Relaxed structures: Rh2Pt7

In Rh2Pt7, every Pt atom was replaced by Ni, Cu or Pd. Each began in the structure of Rh2Pt7, and the atoms and the lattice relaxed within its symmetry.

Rh2Pt7 (Fmmm), relaxed in HISS:
{"group": "Fmmm", "cell": {"a": 3.886, "b": 11.598, "c": 11.726}, "sites": [["Pt", "4a", 0, 0, 0], ["Pt", "8h", 0, 0.1637, 0.5], ["Pt", "16m", 0, 0.1623, 0.1682], ["Rh", "8i", 0, 0, 0.3324]]}

Rh2Ni7 (Fmmm), spin-polarized, relaxed in r2SCAN:
{"group": "Fmmm", "cell": {"a": 3.586, "b": 10.653, "c": 10.751}, "sites": [["Ni", "4a", 0, 0, 0], ["Ni", "8h", 0, 0.1696, 0.5], ["Ni", "16m", 0, 0.17, 0.1659], ["Rh", "8i", 0, 0, 0.3366]]}

Rh2Cu7 (Fmmm), relaxed in r2SCAN:
{"group": "Fmmm", "cell": {"a": 3.689, "b": 10.676, "c": 11.012}, "sites": [["Cu", "4a", 0, 0, 0], ["Cu", "8h", 0, 0.1684, 0.5], ["Cu", "16m", 0, 0.1708, 0.1651], ["Rh", "8i", 0, 0, 0.3349]]}

Rh2Cu7 (Fmmm), relaxed in HSE06:
{"group": "Fmmm", "cell": {"a": 3.718, "b": 10.75, "c": 11.139}, "sites": [["Cu", "4a", 0, 0, 0], ["Cu", "8h", 0, 0.1672, 0.5], ["Cu", "16m", 0, 0.1699, 0.1654], ["Rh", "8i", 0, 0, 0.3342]]}

Rh2Cu7 (Fmmm), relaxed in HISS:
{"group": "Fmmm", "cell": {"a": 3.703, "b": 10.729, "c": 11.159}, "sites": [["Cu", "4a", 0, 0, 0], ["Cu", "8h", 0, 0.167, 0.5], ["Cu", "16m", 0, 0.1701, 0.1654], ["Rh", "8i", 0, 0, 0.3338]]}

Rh2Pd7 (Fmmm), spin-polarized, relaxed in r2SCAN (doubtful):
{"group": "Fmmm", "cell": {"a": 3.887, "b": 11.691, "c": 11.749}, "sites": [["Pd", "4a", 0, 0, 0], ["Pd", "8i", 0, 0, 0.3357], ["Pd", "16m", 0, 0.1667, 0.1645], ["Rh", "8h", 0, 0.1715, 0.5]]}

Rh2Pd7 (Fmmm), spin-polarized, relaxed in HSE06 (doubtful):
{"group": "Fmmm", "cell": {"a": 3.886, "b": 11.68, "c": 11.757}, "sites": [["Pd", "4a", 0, 0, 0], ["Pd", "8i", 0, 0, 0.3351], ["Pd", "16m", 0, 0.1669, 0.1639], ["Rh", "8h", 0, 0.1712, 0.5]]}

Rh2Pd7 (Fmmm), spin-polarized, relaxed in HISS (doubtful):
{"group": "Fmmm", "cell": {"a": 3.893, "b": 11.657, "c": 11.848}, "sites": [["Pd", "4a", 0, 0, 0], ["Pd", "8i", 0, 0, 0.3341], ["Pd", "16m", 0, 0.1672, 0.1649], ["Rh", "8h", 0, 0.1693, 0.5]]}

Rh2Cu7 (Fmmm), held on the lattice of Rh2Pt7, relaxed in PBEsol:
{"group": "Fmmm", "cell": {"a": 3.886, "b": 11.663, "c": 11.673}, "sites": [["Cu", "4a", 0, 0, 0], ["Cu", "8i", 0, 0, 0.3382], ["Cu", "16m", 0, 0.1665, 0.166], ["Rh", "8h", 0, 0.1687, 0.5]]}

Rh2Cu7 (Fmmm), held on the lattice of Rh2Pt7, relaxed in r2SCAN:
{"group": "Fmmm", "cell": {"a": 3.908, "b": 11.726, "c": 11.741}, "sites": [["Cu", "4a", 0, 0, 0], ["Cu", "8i", 0, 0, 0.3388], ["Cu", "16m", 0, 0.1666, 0.1659], ["Rh", "8h", 0, 0.1682, 0.5]]}

Rh2Cu7 (Fmmm), held on the lattice of Rh2Pt7, relaxed in HSE06:
{"group": "Fmmm", "cell": {"a": 3.893, "b": 11.681, "c": 11.699}, "sites": [["Cu", "4a", 0, 0, 0], ["Cu", "8h", 0, 0.1605, 0.5], ["Cu", "16m", 0, 0.165, 0.1669], ["Rh", "8i", 0, 0, 0.3313]]}

Rh2Cu7 (Fmmm), held on the lattice of Rh2Pt7, relaxed in HISS:
{"group": "Fmmm", "cell": {"a": 3.885, "b": 11.601, "c": 11.726}, "sites": [["Cu", "4a", 0, 0, 0], ["Cu", "8h", 0, 0.1606, 0.5], ["Cu", "16m", 0, 0.1657, 0.1669], ["Rh", "8i", 0, 0, 0.3304]]}
